Relaxed structures from a DFT study of these cases:
- an O vacancy with added N near the interface of amorphous SiO2 on amorphous InGaZnO4
- an O vacancy near the interface of amorphous SiO2 on amorphous InGaZnO4

They can include metastable forms and reference structures, such as a clean host or a free molecule. Learned potentials proposed many of the starting structures, and made any amorphous part.

A periodic cell (Ga20In20NO149Si35Zn20, charge +3), relaxed in r2SCAN:
245
Lattice="11 0 0 0 11 0 0 0 26.3236" pbc="T T T"
Si 9.338 10.062 0.116
O 7.636 9.927 0.266
O 6.706 1.829 0.41
Zn 0.493 5.626 0.439
O 4.615 10.211 0.362
O 9.791 0.516 0.503
Zn 8.844 2.099 0.464
O 1.601 7.315 0.541
O 4.669 3.724 0.579
O 2.138 2.56 0.657
Ga 6.26 0.1 0.78
O 9.603 5.956 0.811
In 5.458 5.737 0.923
O 1.945 10.396 0.914
O 6.694 7.394 1.137
O 10.095 9.005 1.14
In 8.726 7.478 1.759
Ga 0.852 8.52 1.837
Zn 3.011 3.907 1.919
O 9.052 3.249 2.015
In 1.931 1.118 2.129
O 1.058 4.667 2.151
Zn 4.444 9.456 2.525
O 5.985 10.841 2.572
O 4.264 5.421 2.671
Ga 10.664 3.561 2.776
O 2.494 8.477 2.869
O 10.815 7.313 2.994
O 0.374 1.915 3.238
Zn 7.785 2.523 3.179
O 5.926 2.808 3.205
O 3.345 10.931 3.342
O 3.074 2.557 3.426
O 8.167 8.632 3.412
O 6.985 5.574 3.731
Zn 3.58 7.01 3.692
O 0.283 9.879 3.744
Ga 5.487 4.484 3.788
Zn 0.775 5.838 3.793
Zn 7.427 10.336 3.826
In 4.987 1.15 4.039
O 8.473 0.966 4.132
O 5.03 8.308 4.129
Ga 2.097 9.847 4.197
Zn 6.758 7.449 4.263
O 10.311 4.504 4.416
In 9.948 8.346 4.624
In 10.502 0.63 4.655
O 2.322 6.159 4.932
Ga 2.459 2.17 5.142
In 8.372 5.06 5.287
O 1.576 0.541 5.42
O 6.291 10.902 5.385
O 4.724 4.595 5.457
O 7.221 3.337 5.62
O 8.374 7.142 5.582
O 2.639 9.033 5.738
O 4.114 1.728 5.867
Zn 5.071 9.28 5.992
O 9.229 9.771 6.102
In 7.831 1.394 6.222
O 9.995 1.883 6.239
O 1.802 3.55 6.235
Zn 10.822 3.657 6.221
O 0.082 7.285 6.152
Ga 3.112 4.96 6.3
Ga 1.89 7.496 6.414
Ga 5.675 3.669 6.796
Ga 7.974 8.529 6.93
O 6.223 8.02 6.978
O 9.46 4.816 7.154
In 2.089 10.508 7.28
O 2.974 6.417 7.414
Ga 4.502 1.015 7.639
O 6.095 1.914 7.563
Ga 10.191 6.479 7.62
O 4.255 10.175 7.585
O 6.598 4.974 7.808
Zn 10.395 9.362 7.815
O 3.956 3.909 7.858
Zn 10.35 1.609 8.246
O 9.195 7.909 8.238
O 1.476 8.64 8.227
O 0.261 10.957 8.208
O 2.756 1.267 8.265
O 8.468 2.137 8.373
Ga 2.375 3.032 8.481
Zn 5.889 6.785 8.47
N 7.316 10.147 8.472
Ga 7.947 3.978 8.66
O 0.532 3.152 8.787
O 0.505 5.982 8.809
O 6.916 9.373 9.348
Ga 6.88 1.315 9.369
In 2.361 6.956 9.394
O 4.418 7.722 9.492
O 5.05 0.73 9.719
Zn 4.897 4.1 9.807
Ga 10.813 4.548 9.775
In 4.616 9.695 9.798
O 6.669 3.209 9.926
O 8.989 4.957 9.863
Zn 1.052 9.669 10.062
O 3.174 3.108 10.235
O 6.379 6.277 10.445
O 3.589 5.6 10.571
O 10.5 10.569 10.717
O 2.824 10.232 10.82
O 7.745 0.634 10.891
In 3.221 1.239 11.055
O 1.477 8.005 11.092
Ga 8.007 5.903 11.218
O 9.788 2.646 11.376
O 0.584 4.998 11.386
Ga 4.842 6.771 11.376
In 8.734 9.818 11.439
Zn 2.439 4.328 11.562
O 8.993 7.416 11.682
Ga 10.706 1.091 11.818
In 7.744 2.599 11.845
O 1.361 1.824 11.989
O 4.808 8.572 12.044
O 5.709 2.501 12.349
In 0.247 6.936 12.396
O 7.652 4.645 12.53
Zn 10.543 3.922 12.675
In 2.747 8.992 12.81
O 3.607 1.135 13.123
O 4.622 5.76 13.086
O 7.657 9.502 13.138
O 9.897 0.053 13.215
O 2.248 6.923 13.426
O 2.505 4.238 13.491
Si 5.122 1.554 13.57
O 10.451 8.47 13.625
Ga 5.774 9.186 13.602
O 5.918 0.14 13.679
O 10.213 5.598 13.656
Zn 8.553 7.814 13.662
O 1.379 10.279 13.696
In 6.016 4.243 13.905
Si 3.183 5.68 13.939
O 8.236 2.112 14.048
In 1.955 2.151 14.059
O 10.852 2.692 14.126
Si 10.848 9.977 14.066
Zn 7.821 0.225 14.173
O 6.57 7.635 14.355
O 4.09 9.207 14.549
O 5.145 2.568 14.797
Si 9.48 2.605 15.003
Si 9.774 5.524 15.221
O 8.649 6.712 15.43
O 9.113 4.09 15.529
O 3.5 5.694 15.514
O 6.435 5.238 15.588
Si 6.972 6.714 15.644
O 10.345 10.145 15.605
O 2.084 2.083 16.032
O 0.069 5.763 16.123
Si 4.053 9.701 16.123
O 9.739 1.622 16.251
O 5.416 10.559 16.293
O 7.906 10.839 16.388
O 2.753 10.572 16.468
Si 9.528 0.071 16.646
Si 3.613 5.131 17.045
O 6.61 7.447 17.024
O 4.401 3.745 17.076
Si 2.475 1.032 17.166
O 4.179 8.478 17.151
Si 6.52 0.191 17.268
O 6.322 1.785 17.394
O 2.101 4.979 17.614
Si 0.592 5.551 17.636
Si 5.244 7.519 17.907
O 3.81 1.418 18.017
Si 4.979 2.538 17.953
O 4.471 6.116 18.005
O 1.278 0.909 18.239
O 9.932 10.759 18.156
O 0.567 7.027 18.3
O 10.586 4.559 18.432
O 6.531 10.521 18.738
Si 10.917 0.711 19.056
O 10.067 2.075 19.243
O 5.756 8.083 19.34
O 5.393 3.096 19.42
O 2.605 8.126 19.62
Si 10.341 3.589 19.705
Si 1.159 7.402 19.745
Si 5.886 9.607 19.917
O 4.356 9.985 20.312
O 3.138 4.023 20.371
O 0.237 0.043 20.477
O 0.172 8.41 20.533
O 0.664 3.523 20.619
Si 4.713 3.868 20.649
O 9.106 4.129 20.634
O 1.351 6.038 20.578
O 5.273 5.38 20.848
Si 3.339 8.859 20.871
Si 1.79 4.568 21.048
O 6.712 9.735 21.294
Si 0.611 9.746 21.352
O 2.19 9.626 21.716
O 4.067 7.693 21.76
O 4.939 3.033 22.019
Si 5.024 6.423 22.055
Si 8.824 3.937 22.21
O 6.494 6.973 22.421
O 7.524 3.035 22.491
O 1.955 4.658 22.652
O 10.832 9.838 22.749
O 6.054 0.829 22.827
O 8.919 8.029 22.84
Si 6.731 10.364 22.804
O 10.167 3.35 22.896
Si 6.096 2.425 22.958
O 8.57 5.375 23.009
O 8.312 10.593 23.127
Si 7.881 6.859 23.187
O 4.399 5.56 23.314
Si 9.43 9.472 23.408
Si 2.962 4.997 23.847
O 6.044 9.436 23.935
O 5.784 2.841 24.505
Si 10.602 3.324 24.454
O 0.774 2.24 24.718
O 3.022 3.613 24.723
O 2.393 6.254 24.728
O 7.603 6.874 24.803
O 9.66 9.403 25.005
O 10.952 4.799 25.067
O 2.993 0.832 25.23
O 9.152 3.061 25.194
O 2.788 9.022 25.188
Si 2.262 2.317 25.368
In 8.722 5.155 25.488
In 6.254 8.359 25.619
Si 2.787 7.469 25.718
Si 3.062 10.399 26.022
Si 5.955 3.161 26.07
O 4.348 7.221 26.193
O 6.922 4.471 26.302

A periodic cell (Ga20In20NO149Si35Zn20, charge +4, net moment 1 μB), relaxed in r2SCAN:
245
Lattice="11 0 0 0 11 0 0 0 26.3236" pbc="T T T"
Si 9.378 10.062 0.111
O 7.676 9.906 0.267
O 6.729 1.804 0.413
Zn 8.865 2.077 0.44
Zn 0.516 5.582 0.424
O 4.634 10.177 0.37
O 1.64 7.264 0.533
O 9.823 0.504 0.555
O 4.697 3.695 0.585
O 2.149 2.541 0.651
Ga 6.285 0.069 0.78
O 9.627 5.927 0.796
In 5.485 5.706 0.922
O 1.966 10.37 0.91
O 10.141 8.984 1.115
O 6.705 7.378 1.16
In 8.757 7.473 1.71
Ga 0.876 8.463 1.797
Zn 3.008 3.891 1.905
O 9.053 3.221 2.007
In 1.925 1.098 2.114
O 1.052 4.641 2.157
Zn 4.422 9.453 2.515
O 5.977 10.824 2.573
O 4.242 5.407 2.654
Ga 10.661 3.533 2.769
O 2.467 8.467 2.878
O 10.815 7.295 2.981
Zn 7.764 2.464 3.117
O 0.382 1.896 3.244
O 5.917 2.772 3.22
O 3.07 2.547 3.433
O 8.173 8.628 3.373
O 3.315 10.914 3.358
O 6.963 5.502 3.661
Zn 3.559 6.993 3.687
Ga 5.443 4.447 3.772
Zn 0.752 5.812 3.795
O 0.236 9.871 3.834
Zn 7.412 10.316 3.833
In 4.958 1.13 4.037
O 8.45 0.951 4.149
Zn 6.734 7.399 4.062
O 5.021 8.288 4.119
Ga 2.064 9.828 4.208
O 10.305 4.446 4.432
In 9.926 8.32 4.607
In 10.484 0.65 4.663
O 2.297 6.147 4.93
Ga 2.442 2.169 5.144
In 8.353 4.989 5.22
O 4.7 4.599 5.448
O 6.251 10.899 5.381
O 1.555 0.555 5.458
O 8.303 7.06 5.482
O 7.179 3.317 5.67
O 2.614 9.021 5.746
O 4.106 1.748 5.879
Zn 5.079 9.274 5.994
O 0.036 7.216 6.129
O 9.115 9.671 6.14
In 7.769 1.361 6.24
O 9.926 1.829 6.292
O 1.773 3.532 6.274
Zn 10.772 3.61 6.273
Ga 3.086 4.968 6.289
Ga 1.842 7.491 6.421
Ga 5.634 3.664 6.797
Ga 7.957 8.317 6.845
O 6.2 8.091 7.102
O 9.385 4.792 7.154
In 2.046 10.487 7.295
O 2.947 6.417 7.414
Ga 4.473 1.014 7.625
O 6.067 1.911 7.623
Ga 10.193 6.422 7.63
O 4.223 10.179 7.587
O 3.919 3.898 7.842
Zn 10.29 9.355 7.813
O 6.513 4.976 7.854
O 9.145 7.831 8.22
O 1.403 8.601 8.191
O 2.732 1.251 8.302
Zn 10.269 1.563 8.301
O 0.214 10.918 8.254
Ga 2.309 3.03 8.422
O 8.42 2.194 8.457
Zn 5.839 6.791 8.5
Ga 7.928 4.035 8.645
N 7.411 10.325 8.663
O 0.468 3.115 8.774
O 0.495 5.908 8.809
In 2.309 6.955 9.388
Ga 6.826 1.456 9.471
O 4.357 7.736 9.509
O 7.089 9.503 9.569
Zn 4.822 4.142 9.738
In 4.629 9.703 9.749
O 5.043 0.737 9.774
Ga 10.781 4.489 9.822
O 8.969 4.99 9.868
O 6.603 3.303 10.009
Zn 0.968 9.682 10.054
O 3.1 3.126 10.2
O 6.395 6.415 10.451
O 3.596 5.61 10.552
O 10.392 10.569 10.731
O 2.783 10.21 10.759
In 3.106 1.222 10.929
O 7.694 0.804 11.016
O 1.439 8.025 11.079
Ga 8.023 6.006 11.178
Ga 4.816 6.834 11.339
In 8.569 9.816 11.304
O 9.844 2.738 11.377
O 0.593 5.033 11.384
Zn 2.449 4.356 11.546
O 9.014 7.486 11.677
Ga 10.619 1.091 11.804
In 7.816 2.749 11.883
O 1.306 1.769 11.968
O 4.794 8.621 12.049
In 0.212 6.977 12.389
O 5.753 2.681 12.548
O 7.665 4.776 12.519
Zn 10.667 3.954 12.731
In 2.727 9.012 12.79
O 3.625 1.175 13.008
O 4.584 5.824 13.063
O 7.615 9.546 13.094
O 9.888 0.115 13.271
O 2.219 6.945 13.43
O 2.482 4.24 13.469
Si 5.09 1.546 13.553
Ga 5.765 9.199 13.618
O 10.223 5.63 13.665
Zn 8.571 7.9 13.67
O 10.466 8.513 13.652
O 1.385 10.34 13.695
O 5.921 0.199 13.753
In 6.051 4.477 13.852
Si 3.142 5.689 13.926
In 1.902 2.062 13.998
O 8.236 2.191 14.043
Zn 7.884 0.274 14.087
Si 10.852 10.024 14.082
O 10.865 2.719 14.179
O 6.602 7.669 14.384
O 4.079 9.229 14.545
O 5.091 2.71 14.711
Si 9.471 2.649 15.03
Si 9.805 5.563 15.236
O 9.121 4.139 15.547
O 3.527 5.664 15.488
O 8.69 6.761 15.452
O 6.471 5.279 15.612
O 10.381 10.186 15.628
Si 7.024 6.761 15.681
O 2.322 2.026 15.925
O 0.115 5.765 16.121
Si 4.047 9.654 16.143
O 9.693 1.646 16.263
O 5.409 10.513 16.318
O 7.91 10.815 16.386
O 2.752 10.51 16.541
Si 9.521 0.086 16.657
O 4.451 3.695 17.009
Si 3.648 5.091 17.016
O 6.646 7.46 17.067
O 4.182 8.395 17.122
Si 2.51 1.013 17.151
Si 6.531 0.149 17.273
O 6.308 1.748 17.36
O 2.139 4.924 17.586
Si 0.64 5.534 17.633
Si 5.256 7.482 17.922
Si 4.992 2.513 17.963
O 4.521 6.053 17.986
O 1.226 1.016 18.117
O 3.807 1.412 18.054
O 9.928 10.78 18.167
O 0.646 7.008 18.292
O 10.621 4.553 18.426
O 6.544 10.501 18.75
Si 10.934 0.742 19.031
O 10.064 2.083 19.269
O 5.418 3.116 19.4
O 5.74 8.065 19.354
O 2.657 8.101 19.642
Si 10.364 3.599 19.712
Si 1.201 7.394 19.749
Si 5.9 9.588 19.934
O 4.377 9.98 20.339
O 0.36 0.054 20.412
O 3.169 4.04 20.352
O 0.205 8.422 20.5
O 0.696 3.517 20.609
Si 4.74 3.878 20.644
O 9.136 4.159 20.64
O 1.362 6.035 20.599
O 5.311 5.385 20.852
Si 3.371 8.843 20.901
Si 1.818 4.563 21.046
O 6.735 9.702 21.305
Si 0.648 9.756 21.32
O 2.211 9.6 21.736
O 4.103 7.685 21.795
O 4.963 3.029 22.004
Si 5.063 6.413 22.074
Si 8.849 3.939 22.212
O 6.531 6.964 22.444
O 7.544 3.041 22.485
O 1.996 4.625 22.647
O 10.827 9.886 22.689
O 6.068 0.822 22.795
Si 6.74 10.354 22.808
Si 6.118 2.415 22.944
O 10.192 3.335 22.883
O 8.958 8.033 22.854
O 8.604 5.37 23.036
O 8.316 10.593 23.139
Si 7.922 6.863 23.206
O 4.441 5.532 23.321
Si 9.458 9.492 23.395
Si 3 4.967 23.843
O 6.048 9.443 23.951
Si 10.631 3.294 24.439
O 5.805 2.809 24.498
O 0.803 2.208 24.703
O 3.054 3.586 24.725
O 2.422 6.227 24.714
O 7.645 6.882 24.824
O 9.725 9.448 24.989
O 10.983 4.765 25.058
O 3.022 0.808 25.234
O 9.18 3.031 25.176
O 2.81 8.993 25.187
Si 2.287 2.292 25.359
In 8.747 5.125 25.469
In 6.265 8.34 25.619
Si 2.821 7.437 25.704
Si 3.084 10.371 26.017
Si 5.977 3.134 26.061
O 4.38 7.191 26.181
O 6.944 4.447 26.284

A periodic cell (Ga20In20NO149Si35Zn20, charge +4, net moment 1 μB), relaxed in r2SCAN:
245
Lattice="11 0 0 0 11 0 0 0 26.3236" pbc="T T T"
O 6.835 4.53 0.037
Si 9.322 10.036 0.089
O 7.649 10.06 0.192
Zn 8.739 2.022 0.279
O 4.515 10.301 0.309
O 6.694 1.882 0.352
Zn 0.541 5.751 0.435
O 9.898 0.506 0.538
O 1.627 7.409 0.531
Ga 6.167 0.138 0.611
O 1.912 2.437 0.686
O 4.61 3.678 0.659
O 1.763 10.302 0.703
In 5.43 5.827 0.973
O 9.636 5.841 1.13
O 6.815 7.407 1.079
O 10.004 8.964 1.105
In 0.772 0.919 1.595
Ga 0.908 8.689 1.802
O 9.194 3.019 1.891
Zn 2.945 3.778 1.87
In 8.74 7.476 1.997
O 1.149 4.8 2.126
O 5.997 0.02 2.416
Zn 4.417 9.637 2.529
Ga 10.592 3.897 2.65
O 4.324 5.573 2.693
O 2.556 8.675 2.818
Zn 7.887 2.505 3.09
O 10.872 7.601 3.09
O 0.442 10.44 3.144
O 3.333 0.19 3.151
O 0.457 2.266 3.343
O 3.39 2.971 3.639
O 6.175 3.011 3.602
Zn 3.626 7.207 3.644
O 8.126 8.687 3.638
In 4.852 1.409 3.736
Zn 7.279 10.389 3.729
Ga 5.482 4.71 3.878
Zn 0.762 6.03 3.878
O 7 5.785 3.95
Ga 2.1 10.179 4.023
O 5.068 8.464 4.141
O 8.407 1.019 4.249
O 10.188 4.796 4.205
Ga 1.912 2.548 4.602
In 10.475 0.751 4.653
In 9.905 8.402 4.797
O 2.357 6.439 4.879
Zn 6.773 7.599 4.855
O 5.927 0.088 5.074
In 8.45 5.084 5.322
O 1.625 0.867 5.366
O 4.753 4.883 5.54
O 2.427 9.348 5.613
O 1.642 3.902 5.832
O 8.562 7.115 5.876
Zn 4.85 9.516 5.852
O 10.168 10.123 5.88
In 7.239 1.35 6.142
O 0.143 7.28 6.115
Ga 3.008 5.176 6.176
O 10.214 2.26 6.265
O 7.39 3.538 6.373
Ga 1.869 7.797 6.418
O 5.335 2.086 6.903
Zn 0.055 3.958 6.88
O 6.152 8.257 6.854
N 9.262 1.736 7.05
Ga 5.478 3.945 6.993
In 1.985 10.801 7.25
O 9.47 5.024 7.296
O 3.049 6.703 7.347
Ga 9.873 6.922 7.449
O 4.078 10.295 7.463
O 3.68 4.195 7.721
Zn 10.266 9.946 7.815
O 7.269 0.009 7.866
Ga 4.528 0.943 8.03
O 6.363 5.236 8.003
Zn 5.249 6.84 7.994
Ga 7.334 9.096 8.005
O 9.177 2.367 8.227
O 9.097 8.495 8.213
O 1.446 8.882 8.157
Ga 7.918 4.131 8.323
O 2.794 1.449 8.511
O 0.362 0.285 8.58
Ga 2.59 3.27 8.785
O 0.727 3.555 8.838
O 0.212 6.462 8.787
Ga 7.007 0.981 9.45
O 6.864 2.861 9.434
In 2.225 7.153 9.352
Zn 10.691 1.849 9.459
O 4.385 7.62 9.529
Ga 10.694 4.972 9.662
O 5.154 0.598 9.767
O 6.89 9.015 9.802
O 8.85 4.828 9.854
Zn 1.03 9.712 10.067
In 4.867 9.493 10.156
O 3.466 3.159 10.459
Zn 5.409 3.712 10.521
O 3.101 5.793 10.675
O 6.091 5.556 10.821
O 2.933 10.12 10.847
O 7.857 0.477 10.948
O 10.387 10.268 10.909
In 3.149 1.15 10.975
In 8.499 9.377 11.129
O 9.91 2.316 11.248
O 1.391 8.067 11.168
O 0.437 4.975 11.335
Ga 7.89 5.677 11.252
Ga 4.641 6.574 11.335
Zn 2.332 4.344 11.601
O 8.846 7.193 11.686
O 1.315 1.594 11.908
In 7.904 2.345 11.921
Ga 10.689 0.733 12.032
O 5.786 2.402 12.085
O 4.802 8.375 12.085
In 0.273 6.856 12.45
Zn 10.491 3.821 12.577
O 7.824 4.363 12.58
In 2.723 8.897 12.831
O 3.632 1.177 13.026
O 7.638 9.359 13.05
O 4.539 5.58 13.107
Si 5.18 1.516 13.393
O 5.94 0.087 13.513
O 2.359 4.17 13.524
O 2.228 6.847 13.483
O 9.893 10.938 13.499
Ga 5.806 9.06 13.598
O 10.239 5.469 13.656
Zn 8.541 7.707 13.666
O 10.424 8.31 13.699
O 1.348 10.15 13.757
In 6.109 4.273 13.916
O 8.252 1.965 14.042
In 1.952 2.066 14.009
O 10.836 2.551 13.983
Si 3.123 5.57 13.987
Zn 7.859 0.039 14.107
Si 10.845 9.787 14.212
O 6.607 7.543 14.436
O 4.132 9.154 14.529
O 5.284 2.543 14.6
Si 9.527 2.452 14.967
Si 9.829 5.391 15.225
O 9.195 3.935 15.523
O 3.48 5.62 15.546
O 8.7 6.57 15.462
O 6.465 5.163 15.656
Si 7.042 6.628 15.723
O 10.386 9.885 15.77
O 2.147 1.995 15.971
O 0.138 5.656 16.102
Si 4.114 9.644 16.108
O 9.854 1.446 16.174
O 5.457 10.545 16.235
O 7.932 10.777 16.4
O 2.8 10.485 16.465
Si 9.559 10.934 16.681
O 4.419 3.676 17.04
Si 2.502 0.955 17.131
Si 3.637 5.071 17.073
O 6.706 7.352 17.111
O 4.292 8.427 17.136
Si 6.541 0.15 17.258
O 6.328 1.742 17.416
Si 0.627 5.5 17.634
O 2.136 4.924 17.673
Si 5.308 7.455 17.942
O 3.81 1.366 18.013
Si 4.976 2.49 17.964
O 4.517 6.056 18.017
O 1.271 0.833 18.158
O 9.91 10.708 18.22
O 0.581 6.983 18.28
O 10.598 4.53 18.417
O 6.513 10.464 18.722
Si 10.943 0.681 19.035
O 10.109 2.05 19.191
O 5.336 3.097 19.426
O 5.777 8.035 19.386
O 2.602 8.056 19.619
Si 10.355 3.554 19.68
Si 1.128 7.387 19.734
Si 5.877 9.578 19.925
O 4.338 9.934 20.296
O 3.139 4.166 20.42
O 0.32 0.081 20.471
O 0.155 8.453 20.463
O 0.668 3.515 20.616
O 9.076 4.049 20.562
O 1.241 6.059 20.646
Si 4.703 3.895 20.665
O 5.37 5.361 20.921
Si 3.332 8.802 20.863
Si 1.744 4.599 21.083
Si 0.63 9.753 21.316
O 6.676 9.768 21.316
O 2.191 9.571 21.714
O 4.05 7.645 21.769
O 4.878 3.018 22.019
Si 8.778 3.972 22.14
Si 5.022 6.402 22.109
O 7.475 3.092 22.493
O 6.428 7.021 22.601
O 1.888 4.637 22.701
O 10.835 9.865 22.704
O 8.57 5.451 22.802
O 8.876 8.105 22.814
Si 6.731 10.416 22.814
O 6.041 0.873 22.889
O 10.12 3.423 22.872
Si 6.055 2.473 22.965
O 8.318 10.669 23.096
Si 7.915 6.871 23.164
O 4.35 5.52 23.335
Si 9.429 9.535 23.356
Si 2.912 4.988 23.878
O 6.081 9.515 23.995
Si 10.515 3.435 24.427
O 5.718 2.933 24.506
O 0.648 2.313 24.726
O 2.932 3.632 24.815
O 2.368 6.248 24.772
O 7.76 6.857 24.809
O 9.695 9.502 24.957
O 10.842 4.896 25.112
O 2.83 9.02 25.076
O 2.863 0.853 25.162
O 9.061 3.155 25.162
Si 2.141 2.323 25.375
In 6.348 8.315 25.566
In 8.711 5.214 25.721
Si 2.81 7.506 25.691
Si 2.991 10.408 25.925
Si 5.882 3.218 26.073
O 4.385 7.257 26.149

A periodic cell (Ga20In20NO149Si35Zn20, charge +4, net moment 1 μB), relaxed in r2SCAN:
245
Lattice="11 0 0 0 11 0 0 0 26.3236" pbc="T T T"
Si 9.388 10.066 0.086
O 7.718 10.039 0.168
O 4.629 10.241 0.275
O 6.775 1.876 0.382
Zn 8.825 2.09 0.392
Zn 0.507 5.721 0.504
O 1.614 7.376 0.513
Ga 6.261 0.129 0.601
O 9.943 0.533 0.571
O 2.02 2.435 0.746
O 4.676 3.617 0.71
O 1.864 10.279 0.73
In 5.43 5.775 0.985
O 9.603 5.971 1.006
O 6.71 7.455 1.133
O 10.057 9.008 1.128
In 0.853 0.865 1.605
Ga 0.94 8.644 1.816
O 9.177 3.237 1.932
In 8.697 7.538 1.9
Zn 2.951 3.716 2.026
O 1.125 4.769 2.218
O 6.107 10.949 2.405
Zn 4.565 9.518 2.525
O 4.285 5.465 2.694
Ga 10.699 3.724 2.824
O 2.639 8.556 2.779
Zn 7.992 2.481 3.119
O 10.892 7.544 3.08
O 3.484 0.065 3.183
O 0.429 2.085 3.242
O 0.574 10.321 3.188
O 6.261 2.938 3.609
O 8.153 8.647 3.611
In 4.987 1.311 3.724
Zn 3.654 7.104 3.669
Zn 7.419 10.382 3.704
O 3.549 2.924 3.795
Zn 0.795 6.008 3.847
Ga 5.414 4.567 3.891
O 6.929 5.695 3.957
Ga 2.24 10.024 3.979
O 8.568 0.982 4.234
O 5.085 8.386 4.162
O 10.293 4.584 4.47
In 10.716 0.763 4.693
Zn 6.772 7.554 4.841
In 9.931 8.411 4.753
O 2.356 6.379 4.918
O 6.045 0.006 5.098
In 8.344 5.047 5.322
Ga 2.791 2.433 5.389
O 1.821 0.883 5.514
O 4.75 4.892 5.57
O 2.508 9.291 5.624
O 8.549 7.091 5.812
Zn 4.842 9.459 5.884
O 10.278 10.116 5.873
In 7.409 1.254 6.06
O 0.099 7.226 6.073
O 1.898 3.812 6.242
Ga 3.089 5.275 6.315
O 10.38 2.149 6.41
O 4.609 2.151 6.425
O 7.269 3.344 6.355
Zn 10.998 4.05 6.416
Ga 1.798 7.789 6.401
O 6.148 8.253 6.867
Ga 5.484 3.897 6.995
N 9.324 1.711 7.1
O 9.433 4.957 7.219
In 1.979 10.753 7.315
O 2.917 6.743 7.414
Ga 9.799 6.901 7.4
O 4.09 10.273 7.535
O 7.163 0.079 7.82
O 6.545 5.306 7.753
Zn 10.332 9.879 7.821
Ga 4.462 1.016 7.898
O 3.89 4.346 7.962
Ga 7.309 9.161 7.967
Zn 5.433 6.803 8.139
O 9.047 8.514 8.14
O 1.333 8.871 8.108
O 9.153 2.346 8.272
Ga 7.929 4.095 8.272
O 2.744 1.515 8.47
O 0.361 0.249 8.684
Ga 2.554 3.357 8.706
O 0.086 6.488 8.778
O 0.716 3.565 8.927
O 6.567 2.89 9.055
Ga 6.917 1.064 9.407
In 2.127 7.181 9.36
Zn 10.731 1.896 9.48
O 4.364 7.618 9.489
Ga 10.645 4.952 9.621
O 5.071 0.682 9.653
O 8.787 4.768 9.833
O 6.825 9.091 9.752
In 4.77 9.551 9.992
Zn 0.941 9.783 10.126
O 3.371 3.205 10.442
Zn 5.3 3.732 10.424
O 6.022 5.578 10.687
O 3.013 5.874 10.705
O 2.876 10.157 10.77
O 7.784 0.568 10.884
In 3.064 1.195 10.885
O 10.281 10.287 10.964
In 8.394 9.431 11.116
Ga 7.817 5.681 11.195
O 1.321 8.121 11.155
O 9.845 2.352 11.287
O 0.35 5.038 11.324
Ga 4.595 6.622 11.289
Zn 2.239 4.375 11.548
O 8.728 7.217 11.643
O 1.246 1.594 11.884
In 7.867 2.347 12.014
O 5.75 2.406 11.959
O 4.752 8.434 12.023
Ga 10.611 0.763 12.059
In 0.23 6.887 12.451
Zn 10.459 3.857 12.579
O 7.722 4.402 12.552
In 2.696 8.933 12.795
O 3.587 1.198 12.935
O 7.589 9.406 13.048
O 4.495 5.639 13.061
Si 5.131 1.559 13.289
O 5.908 0.148 13.479
O 2.308 4.211 13.477
O 2.18 6.892 13.477
Ga 5.759 9.093 13.544
O 9.837 10.976 13.543
Zn 8.477 7.716 13.618
O 10.188 5.501 13.664
O 10.352 8.337 13.681
O 1.296 10.157 13.718
In 6.039 4.359 13.904
Si 3.077 5.604 13.945
In 1.931 2.099 13.961
O 10.803 2.583 13.989
O 8.21 1.993 14.093
Zn 7.795 0.057 14.176
Si 10.799 9.804 14.205
O 6.56 7.55 14.384
O 5.209 2.608 14.482
O 4.103 9.191 14.495
Si 9.507 2.484 14.989
Si 9.786 5.428 15.236
O 9.167 3.966 15.541
O 3.462 5.613 15.5
O 8.658 6.61 15.459
O 6.433 5.199 15.657
Si 7.001 6.67 15.698
O 10.39 9.9 15.778
O 2.161 2.047 15.92
O 0.088 5.687 16.125
Si 4.086 9.676 16.078
O 9.84 1.472 16.189
O 5.455 10.538 16.212
O 2.782 10.538 16.424
O 7.928 10.786 16.385
Si 9.559 10.952 16.681
O 4.432 3.696 17.019
Si 3.62 5.074 17.034
Si 2.484 1.008 17.09
O 6.646 7.421 17.065
O 4.224 8.459 17.113
Si 6.529 0.152 17.242
O 6.312 1.745 17.372
O 2.12 4.899 17.629
Si 0.617 5.495 17.641
Si 4.974 2.503 17.942
Si 5.253 7.49 17.91
O 3.789 1.397 17.988
O 4.477 6.083 17.973
O 1.232 0.91 18.096
O 9.898 10.736 18.223
O 0.62 6.971 18.3
O 10.597 4.533 18.45
O 6.503 10.479 18.709
Si 10.944 0.706 19.027
O 10.092 2.058 19.253
O 5.365 3.085 19.406
O 5.741 8.054 19.353
O 2.642 8.056 19.639
Si 10.362 3.567 19.725
Si 1.175 7.37 19.752
Si 5.881 9.585 19.917
O 4.355 9.953 20.328
O 0.393 0.063 20.421
O 3.164 4.1 20.402
O 0.19 8.429 20.477
O 0.692 3.505 20.633
O 9.119 4.096 20.648
Si 4.734 3.873 20.654
O 1.31 6.04 20.658
O 5.361 5.358 20.889
Si 3.364 8.804 20.888
Si 1.792 4.568 21.087
Si 0.66 9.748 21.303
O 6.715 9.75 21.292
O 2.212 9.557 21.737
O 4.1 7.652 21.785
O 4.948 3.017 22.015
Si 5.064 6.393 22.094
Si 8.835 3.957 22.227
O 7.533 3.062 22.546
O 6.503 6.981 22.523
O 1.962 4.591 22.699
O 10.835 9.898 22.665
Si 6.74 10.379 22.802
O 6.067 0.845 22.867
O 10.19 3.395 22.924
O 8.947 8.066 22.868
Si 6.098 2.443 22.98
O 8.607 5.407 22.984
O 8.318 10.619 23.13
Si 7.935 6.87 23.212
O 4.41 5.518 23.337
Si 9.469 9.525 23.373
Si 2.966 4.987 23.879
O 6.061 9.463 23.951
O 5.745 2.866 24.527
Si 10.59 3.401 24.484
O 2.384 6.267 24.71
O 0.737 2.296 24.795
O 3 3.653 24.849
O 7.701 6.898 24.843
O 9.806 9.543 24.962
O 2.874 9.009 25.089
O 2.962 0.86 25.214
O 9.125 3.121 25.197
O 10.908 4.865 25.151
Si 2.237 2.335 25.434
In 8.729 5.208 25.64
In 6.252 8.322 25.583
Si 2.803 7.484 25.683
Si 3.076 10.392 25.937
Si 5.932 3.189 26.09
O 4.364 7.201 26.164
O 6.856 4.534 26.318
